Relaxed structures from a DFT study of interstitial H at the 90° Shockley partial in Ge (Fd-3m)

They can include metastable forms and reference structures, such as a clean host or a free molecule. Learned potentials proposed many of the starting structures, and made any amorphous part.

The defect in the dipole's cell (Ge576H, net moment 1 μB), relaxed in r2SCAN:
577
Lattice="19.6782 -19.7375 0.0104 21.9969 19.7375 -0.0297 0 0 16.0607" pbc="T T T"
Ge 20.506 -16.855 0.012
Ge 22.786 -16.016 0.012
Ge 15.735 -13.565 0.008
Ge 22.696 -13.558 0.009
Ge 18.053 -12.737 0.012
Ge 24.974 -12.691 0.008
Ge 11.003 -10.305 0.012
Ge 18.02 -10.271 0.009
Ge 24.948 -10.249 0.006
Ge 20.342 -9.451 0.009
Ge 20.37 -6.99 0.012
Ge 27.27 -6.992 0.001
Ge 15.729 -6.163 0.003
Ge 22.693 -6.165 0.01
Ge 29.579 -6.199 0.023
Ge 8.612 -6.146 0.006
Ge 29.617 -3.757 0.048
Ge 15.831 -3.692 0.005
Ge 22.792 -3.706 0.015
Ge 3.831 -2.877 0.017
Ge 18.203 -2.882 0.007
Ge 25.118 -2.878 0.012
Ge 18.514 -0.429 0.014
Ge 25.367 -0.421 0.01
Ge 1.138 0.417 0.028
Ge 20.845 0.417 0
Ge 28.157 2.825 -0.012
Ge 35.527 2.817 -0.002
Ge 7.671 2.919 -0.005
Ge 21.144 2.87 0.007
Ge 14.354 3.018 0.018
Ge 30.601 3.553 0.02
Ge 23.49 3.704 0.009
Ge 37.828 3.707 -0.011
Ge 16.658 3.762 0.006
Ge 30.64 6.066 0.003
Ge 16.72 6.197 0.006
Ge 23.605 6.165 0.003
Ge 32.99 6.923 -0.017
Ge 19.025 7.006 0
Ge 25.947 6.976 0.005
Ge 25.98 9.445 -0.003
Ge 12.159 9.462 -0.016
Ge 19.048 9.454 -0.002
Ge 14.462 10.249 0.018
Ge 21.351 10.282 -0.009
Ge 28.315 10.257 0.004
Ge 14.442 12.68 0.046
Ge 21.317 12.739 -0.014
Ge 28.29 12.737 -0.009
Ge 16.726 13.507 -0.022
Ge 23.621 13.565 -0.015
Ge 23.526 16.025 -0.018
Ge 18.904 16.833 -0.02
Ge 31.928 -3.009 0.125
Ge 3.501 -0.412 0.079
Ge 7.949 0.45 0.071
Ge 13.92 0.641 0.278
Ge 32.461 -0.666 0.634
Ge 11.601 0.65 1.307
Ge 34.778 -0.631 1.703
Ge 11.04 3.002 1.843
Ge 12.197 -6.085 1.942
Ge 12.232 -3.579 1.875
Ge 8.715 7.068 1.939
Ge 17.049 -16.853 2.015
Ge 19.342 -16.013 2.02
Ge 19.236 -13.556 2.016
Ge 26.124 -13.525 2
Ge 14.502 -12.799 2.014
Ge 21.538 -12.731 2.015
Ge 14.499 -10.302 2.008
Ge 21.502 -10.274 2.013
Ge 28.377 -10.248 1.985
Ge 16.838 -9.466 2.019
Ge 30.691 -9.497 2.003
Ge 9.837 -9.441 2.021
Ge 23.805 -9.438 2.015
Ge 30.686 -7.08 2.012
Ge 16.871 -6.986 2.024
Ge 23.831 -6.987 2.016
Ge 9.843 -6.929 2.01
Ge 19.216 -6.173 2.022
Ge 26.141 -6.169 2.009
Ge 5.035 -3.688 2.03
Ge 19.319 -3.706 2.029
Ge 26.226 -3.716 2.016
Ge 35.224 -3.018 1.996
Ge 21.664 -2.877 2.022
Ge 7.357 -2.826 2.042
Ge 14.676 -2.818 1.99
Ge 21.908 -0.418 2.029
Ge 28.757 -0.448 1.995
Ge 17.486 0.419 2.045
Ge 24.25 0.421 2.01
Ge 39.391 0.423 1.981
Ge 4.264 2.887 2.013
Ge 17.715 2.875 2.018
Ge 24.633 2.868 2.015
Ge 34.168 3.525 1.99
Ge 20.034 3.705 2.017
Ge 27.027 3.667 2.018
Ge 6.508 3.77 1.98
Ge 13.269 3.898 1.999
Ge 34.155 6.047 1.987
Ge 27.116 6.141 2.01
Ge 20.143 6.162 2.009
Ge 13.297 6.304 2.01
Ge 29.486 6.914 2.029
Ge 15.609 7.03 2.013
Ge 22.462 6.996 2.008
Ge 29.506 9.421 2.009
Ge 15.614 9.456 2.02
Ge 22.499 9.457 2.003
Ge 17.905 10.279 2.005
Ge 24.82 10.282 2.002
Ge 17.87 12.722 2
Ge 24.796 12.748 1.997
Ge 20.157 13.554 1.995
Ge 27.116 13.58 1.998
Ge 20.06 16.004 1.985
Ge 22.337 16.847 1.988
Ge 22.033 19.31 1.999
Ge 32.976 -6.291 2.09
Ge 32.964 -3.869 2.138
Ge 28.536 -2.912 2.051
Ge 15.172 -0.386 2.088
Ge 4.672 0.436 2.087
Ge 31.703 2.75 2.095
Ge 7.086 -0.354 2.196
Ge 31.072 0.343 2.363
Ge 11.739 -0.357 3.61
Ge 35.781 0.35 3.797
Ge 11.13 -2.766 3.911
Ge 38.191 -0.439 3.918
Ge 9.884 3.855 3.864
Ge 9.871 6.278 3.923
Ge 20.514 -16.85 4.028
Ge 22.792 -16.009 4.03
Ge 15.727 -13.585 4.016
Ge 22.69 -13.558 4.023
Ge 18.048 -12.751 4.021
Ge 24.977 -12.727 4.018
Ge 11.005 -10.306 4.024
Ge 18.021 -10.284 4.021
Ge 24.938 -10.284 4.018
Ge 20.342 -9.461 4.021
Ge 27.231 -9.466 4.001
Ge 13.333 -9.432 4.007
Ge 20.375 -6.999 4.022
Ge 27.232 -7.039 4.014
Ge 13.349 -6.927 3.985
Ge 29.542 -6.308 4.014
Ge 22.694 -6.167 4.022
Ge 8.683 -6.057 4.028
Ge 15.711 -6.133 4.029
Ge 29.567 -3.903 4.028
Ge 36.339 -3.772 4.029
Ge 15.784 -3.651 4.039
Ge 22.795 -3.709 4.023
Ge 8.671 -3.535 4.022
Ge 3.803 -2.887 4.028
Ge 18.177 -2.866 4.038
Ge 25.116 -2.883 4.021
Ge 3.48 -0.423 4.037
Ge 25.336 -0.425 4.013
Ge 1.155 0.425 4.011
Ge 27.655 0.379 3.989
Ge 28.154 2.812 4.047
Ge 35.49 2.819 3.967
Ge 14.289 2.908 3.984
Ge 21.151 2.873 4.026
Ge 7.619 3.017 4.015
Ge 16.604 3.705 4.02
Ge 23.498 3.708 4.021
Ge 37.811 3.684 3.982
Ge 16.699 6.156 4.017
Ge 23.614 6.173 4.015
Ge 32.996 6.92 4.005
Ge 19.007 6.982 4.015
Ge 25.958 6.991 4.012
Ge 12.159 7.07 4.016
Ge 19.038 9.433 4.009
Ge 12.154 9.488 4.022
Ge 25.998 9.467 4.007
Ge 14.47 10.237 4.034
Ge 21.34 10.27 4.011
Ge 28.339 10.295 4.007
Ge 21.309 12.727 4.004
Ge 28.338 12.792 4
Ge 16.723 13.522 4.015
Ge 23.611 13.554 4.002
Ge 23.507 16.011 3.995
Ge 18.907 16.846 3.988
Ge 18.475 -0.412 4.104
Ge 14.031 0.445 4.067
Ge 20.835 0.42 4.066
Ge 30.602 3.569 4.131
Ge 30.641 6.076 4.07
Ge 14.456 12.657 4.061
Ge 31.8 -3.014 4.152
Ge 8.051 0.629 4.3
Ge 31.231 -0.66 4.665
Ge 10.359 0.641 5.344
Ge 28.932 -0.643 5.783
Ge 34.924 -0.45 5.918
Ge 39.347 0.408 5.937
Ge 10.919 2.983 5.872
Ge 17.018 -16.865 6.025
Ge 19.32 -16.029 6.033
Ge 19.223 -13.568 6.033
Ge 26.122 -13.509 6.04
Ge 14.554 -12.743 6.023
Ge 21.528 -12.742 6.033
Ge 14.527 -10.264 6.012
Ge 21.492 -10.285 6.032
Ge 28.384 -10.258 6.003
Ge 23.795 -9.457 6.025
Ge 30.685 -9.463 6.037
Ge 9.836 -9.445 6.033
Ge 16.86 -9.448 6.026
Ge 16.89 -6.979 6.025
Ge 23.816 -7.009 6.03
Ge 30.682 -7.043 6.043
Ge 9.843 -6.939 6.032
Ge 19.232 -6.168 6.029
Ge 26.122 -6.203 6.022
Ge 12.191 -6.093 6.01
Ge 26.182 -3.765 6.029
Ge 5.018 -3.711 6.025
Ge 19.34 -3.707 6.031
Ge 12.219 -3.589 5.987
Ge 28.487 -3.022 6.012
Ge 21.686 -2.873 6.033
Ge 35.174 -2.922 6.011
Ge 7.319 -2.823 6.018
Ge 24.311 0.424 6.04
Ge 4.27 2.9 6.027
Ge 17.698 2.871 6.035
Ge 24.628 2.877 6.032
Ge 13.228 3.743 6.001
Ge 20.028 3.7 6.03
Ge 27.001 3.689 6.03
Ge 34.316 3.662 6.013
Ge 6.519 3.794 6.043
Ge 34.232 6.139 6.007
Ge 13.264 6.189 6.009
Ge 20.139 6.161 6.025
Ge 27.106 6.159 6.025
Ge 8.731 7.048 5.958
Ge 15.576 6.977 6.024
Ge 22.462 6.988 6.023
Ge 29.461 6.967 6.041
Ge 15.601 9.412 6.032
Ge 22.497 9.449 6.018
Ge 29.496 9.454 6.022
Ge 17.897 10.246 6.016
Ge 24.819 10.27 6.016
Ge 17.874 12.689 6.008
Ge 24.79 12.736 6.009
Ge 20.152 13.556 6.007
Ge 27.109 13.56 6.008
Ge 20.064 16.014 6
Ge 22.344 16.853 6.002
Ge 22.038 19.319 5.978
Ge 32.984 -6.277 6.069
Ge 32.959 -3.856 6.108
Ge 14.63 -2.816 6.073
Ge 6.805 -0.385 6.128
Ge 21.976 -0.421 6.05
Ge 4.505 0.433 6.066
Ge 17.306 0.428 6.112
Ge 31.992 2.798 6.11
Ge 14.883 -0.347 6.211
Ge 32.642 0.384 6.33
Ge 10.227 -0.39 7.622
Ge 10.85 -2.803 7.917
Ge 27.951 0.347 7.891
Ge 36.028 0.369 7.927
Ge 9.887 3.843 7.914
Ge 20.504 -16.855 8.043
Ge 22.785 -16.017 8.043
Ge 15.735 -13.567 8.038
Ge 22.695 -13.559 8.04
Ge 18.054 -12.737 8.042
Ge 24.973 -12.692 8.039
Ge 11.009 -10.296 8.042
Ge 18.022 -10.269 8.04
Ge 24.947 -10.25 8.036
Ge 13.346 -9.455 8.022
Ge 20.345 -9.449 8.04
Ge 27.248 -9.432 8.012
Ge 13.378 -6.966 8.001
Ge 20.376 -6.987 8.043
Ge 27.269 -6.993 8.029
Ge 15.732 -6.16 8.034
Ge 22.701 -6.161 8.04
Ge 29.578 -6.199 8.048
Ge 8.612 -6.145 8.038
Ge 29.618 -3.756 8.05
Ge 36.331 -3.794 7.994
Ge 8.528 -3.668 8.028
Ge 15.833 -3.69 8.037
Ge 22.806 -3.7 8.044
Ge 3.831 -2.877 8.047
Ge 18.207 -2.88 8.04
Ge 25.139 -2.873 8.036
Ge 18.52 -0.427 8.05
Ge 25.519 -0.428 7.982
Ge 38.338 -0.436 7.981
Ge 20.856 0.417 8.039
Ge 28.208 2.817 7.993
Ge 35.528 2.812 8.019
Ge 7.671 2.918 8.026
Ge 21.149 2.87 8.04
Ge 30.619 3.6 8.038
Ge 23.496 3.703 8.041
Ge 37.828 3.704 8.018
Ge 16.655 3.764 8.039
Ge 30.65 6.097 8.027
Ge 16.719 6.199 8.038
Ge 23.607 6.165 8.034
Ge 9.863 6.265 7.968
Ge 33.001 6.937 8.011
Ge 12.16 7.04 8.012
Ge 19.022 7.008 8.032
Ge 25.949 6.976 8.035
Ge 25.981 9.445 8.028
Ge 12.156 9.462 8.02
Ge 19.046 9.456 8.03
Ge 14.467 10.229 8.036
Ge 21.349 10.284 8.023
Ge 28.315 10.259 8.035
Ge 21.316 12.741 8.017
Ge 28.29 12.738 8.023
Ge 16.725 13.507 8.004
Ge 23.62 13.567 8.017
Ge 23.525 16.026 8.013
Ge 18.902 16.834 8.004
Ge 31.931 -3.01 8.149
Ge 3.498 -0.413 8.108
Ge 1.133 0.416 8.056
Ge 7.949 0.45 8.102
Ge 14.352 3.019 8.05
Ge 14.45 12.652 8.05
Ge 13.915 0.642 8.31
Ge 32.48 -0.649 8.568
Ge 11.598 0.65 9.339
Ge 34.747 -0.64 9.752
Ge 12.232 -3.579 9.906
Ge 11.038 3.003 9.874
Ge 17.046 -16.856 10.046
Ge 19.236 -13.556 10.047
Ge 26.123 -13.525 10.031
Ge 14.507 -12.795 10.045
Ge 21.538 -12.729 10.046
Ge 14.503 -10.298 10.039
Ge 21.505 -10.272 10.044
Ge 28.375 -10.247 10.017
Ge 16.842 -9.463 10.05
Ge 30.684 -9.488 10.039
Ge 23.809 -9.434 10.046
Ge 30.68 -7.068 10.048
Ge 23.839 -6.983 10.047
Ge 9.844 -6.929 10.04
Ge 26.151 -6.162 10.04
Ge 12.197 -6.084 9.973
Ge 26.241 -3.708 10.046
Ge 35.225 -3.025 10.019
Ge 14.676 -2.818 10.021
Ge 28.824 -0.455 10.035
Ge 21.973 -0.419 10.04
Ge 24.351 0.407 9.999
Ge 39.377 0.418 10.007
Ge 4.263 2.887 10.044
Ge 17.714 2.879 10.049
Ge 24.657 2.862 10.035
Ge 34.184 3.536 10.014
Ge 27.052 3.648 10.028
Ge 20.035 3.706 10.046
Ge 6.507 3.77 10.011
Ge 13.267 3.899 10.031
Ge 27.127 6.129 10.03
Ge 34.162 6.056 10.015
Ge 20.143 6.164 10.039
Ge 13.296 6.304 10.043
Ge 15.608 7.031 10.045
Ge 22.462 6.996 10.038
Ge 8.713 7.069 9.971
Ge 29.507 9.424 10.04
Ge 22.498 9.458 10.034
Ge 17.903 10.281 10.036
Ge 24.82 10.281 10.032
Ge 17.867 12.725 10.029
Ge 24.795 12.748 10.028
Ge 20.154 13.556 10.025
Ge 27.116 13.58 10.03
Ge 20.055 16.006 10.014
Ge 22.332 16.848 10.017
Ge 22.023 19.31 10.025
Ge 19.339 -16.014 10.052
Ge 9.839 -9.439 10.052
Ge 16.876 -6.983 10.054
Ge 32.99 -6.344 10.088
Ge 19.222 -6.169 10.052
Ge 32.993 -3.943 10.119
Ge 5.034 -3.688 10.062
Ge 19.33 -3.702 10.059
Ge 21.681 -2.873 10.051
Ge 28.559 -2.907 10.063
Ge 7.356 -2.826 10.073
Ge 15.171 -0.386 10.118
Ge 4.67 0.436 10.117
Ge 17.484 0.422 10.074
Ge 31.721 2.792 10.1
Ge 29.492 6.919 10.059
Ge 15.613 9.457 10.051
Ge 7.084 -0.355 10.227
Ge 31.128 0.386 10.268
Ge 11.737 -0.357 11.641
Ge 35.772 0.343 11.84
Ge 11.129 -2.766 11.941
Ge 9.884 3.856 11.895
Ge 15.726 -13.588 12.048
Ge 24.982 -12.718 12.049
Ge 24.948 -10.271 12.049
Ge 13.335 -9.431 12.037
Ge 27.242 -9.445 12.032
Ge 27.254 -7.01 12.048
Ge 13.35 -6.926 12.015
Ge 25.386 -0.419 12.044
Ge 38.19 -0.435 11.958
Ge 1.15 0.426 12.037
Ge 27.719 0.393 12.032
Ge 35.481 2.814 12.001
Ge 14.289 2.908 12.014
Ge 21.158 2.871 12.049
Ge 7.619 3.018 12.046
Ge 23.507 3.701 12.039
Ge 37.804 3.679 12.014
Ge 23.618 6.168 12.039
Ge 9.871 6.28 11.954
Ge 33 6.92 12.037
Ge 19.006 6.983 12.045
Ge 25.963 6.982 12.034
Ge 12.159 7.074 12.047
Ge 19.036 9.435 12.039
Ge 26 9.461 12.033
Ge 21.339 10.271 12.041
Ge 28.34 10.292 12.039
Ge 21.306 12.728 12.034
Ge 28.338 12.79 12.032
Ge 16.722 13.527 12.046
Ge 23.608 13.554 12.032
Ge 23.504 16.012 12.025
Ge 18.907 16.85 12.018
Ge 20.514 -16.848 12.058
Ge 22.793 -16.005 12.061
Ge 22.694 -13.553 12.054
Ge 18.047 -12.751 12.052
Ge 11.007 -10.307 12.055
Ge 18.022 -10.284 12.052
Ge 20.345 -9.459 12.052
Ge 20.38 -6.996 12.053
Ge 22.701 -6.162 12.053
Ge 29.563 -6.243 12.054
Ge 8.682 -6.058 12.059
Ge 15.712 -6.132 12.059
Ge 29.596 -3.815 12.067
Ge 36.337 -3.767 12.06
Ge 15.786 -3.65 12.067
Ge 22.81 -3.704 12.054
Ge 8.67 -3.535 12.053
Ge 31.897 -3.07 12.125
Ge 3.8 -2.887 12.058
Ge 18.18 -2.865 12.065
Ge 25.137 -2.875 12.054
Ge 3.476 -0.422 12.065
Ge 18.49 -0.412 12.121
Ge 14.03 0.445 12.097
Ge 20.858 0.417 12.071
Ge 28.169 2.829 12.078
Ge 16.602 3.709 12.051
Ge 30.647 6.077 12.099
Ge 16.697 6.162 12.051
Ge 12.154 9.492 12.052
Ge 14.47 10.239 12.068
Ge 14.456 12.658 12.091
Ge 32.155 -0.671 12.207
Ge 30.612 3.571 12.152
Ge 8.05 0.629 12.33
Ge 10.358 0.641 13.374
Ge 10.919 2.983 13.902
Ge 14.524 -10.269 14.042
Ge 28.387 -10.253 14.033
Ge 12.191 -6.094 14.04
Ge 12.219 -3.59 14.016
Ge 7.318 -2.823 14.048
Ge 28.677 -0.582 14.041
Ge 34.93 -0.435 13.989
Ge 39.358 0.409 13.969
Ge 34.302 3.646 14.048
Ge 13.229 3.743 14.031
Ge 34.225 6.127 14.041
Ge 13.266 6.189 14.038
Ge 22.465 6.984 14.049
Ge 8.732 7.051 13.988
Ge 22.498 9.447 14.045
Ge 17.896 10.247 14.047
Ge 24.82 10.266 14.043
Ge 17.871 12.69 14.039
Ge 24.789 12.733 14.037
Ge 20.15 13.556 14.039
Ge 27.108 13.56 14.038
Ge 20.06 16.014 14.032
Ge 22.341 16.853 14.034
Ge 22.045 19.32 14.011
Ge 17.017 -16.866 14.057
Ge 19.32 -16.028 14.064
Ge 19.225 -13.567 14.063
Ge 26.123 -13.507 14.07
Ge 14.548 -12.749 14.054
Ge 21.529 -12.74 14.063
Ge 21.494 -10.282 14.062
Ge 16.858 -9.45 14.056
Ge 23.798 -9.452 14.056
Ge 30.685 -9.453 14.065
Ge 9.836 -9.448 14.064
Ge 16.889 -6.981 14.054
Ge 23.82 -7.003 14.062
Ge 30.685 -7.03 14.074
Ge 9.843 -6.941 14.062
Ge 32.99 -6.274 14.108
Ge 19.231 -6.169 14.058
Ge 26.126 -6.192 14.057
Ge 32.98 -3.855 14.147
Ge 26.197 -3.754 14.068
Ge 5.017 -3.711 14.055
Ge 19.339 -3.708 14.058
Ge 28.503 -2.995 14.078
Ge 21.685 -2.874 14.06
Ge 35.189 -2.91 14.051
Ge 14.63 -2.817 14.101
Ge 21.968 -0.421 14.067
H 30.186 -0.253 14.092
Ge 4.503 0.434 14.095
Ge 17.313 0.427 14.131
Ge 24.296 0.426 14.054
Ge 31.973 2.775 14.135
Ge 4.27 2.901 14.057
Ge 17.7 2.87 14.062
Ge 24.622 2.878 14.059
Ge 20.031 3.697 14.054
Ge 26.994 3.691 14.06
Ge 6.519 3.796 14.073
Ge 20.14 6.159 14.052
Ge 27.105 6.159 14.054
Ge 15.574 6.985 14.059
Ge 29.463 6.955 14.075
Ge 15.597 9.424 14.071
Ge 29.497 9.446 14.055
Ge 6.804 -0.385 14.158
Ge 14.887 -0.348 14.236
Ge 32.599 0.352 14.39
Ge 10.227 -0.39 15.652
Ge 10.851 -2.803 15.947
Ge 9.888 3.844 15.943
Ge 27.249 -9.432 16.042
Ge 13.375 -6.971 16.03
Ge 36.331 -3.795 16.033
Ge 38.362 -0.437 16.019
Ge 27.706 0.388 16.04
Ge 36.065 0.386 15.968
Ge 9.864 6.266 15.997
Ge 12.163 7.04 16.039
Ge 13.341 -9.461 16.052
Ge 8.528 -3.668 16.057
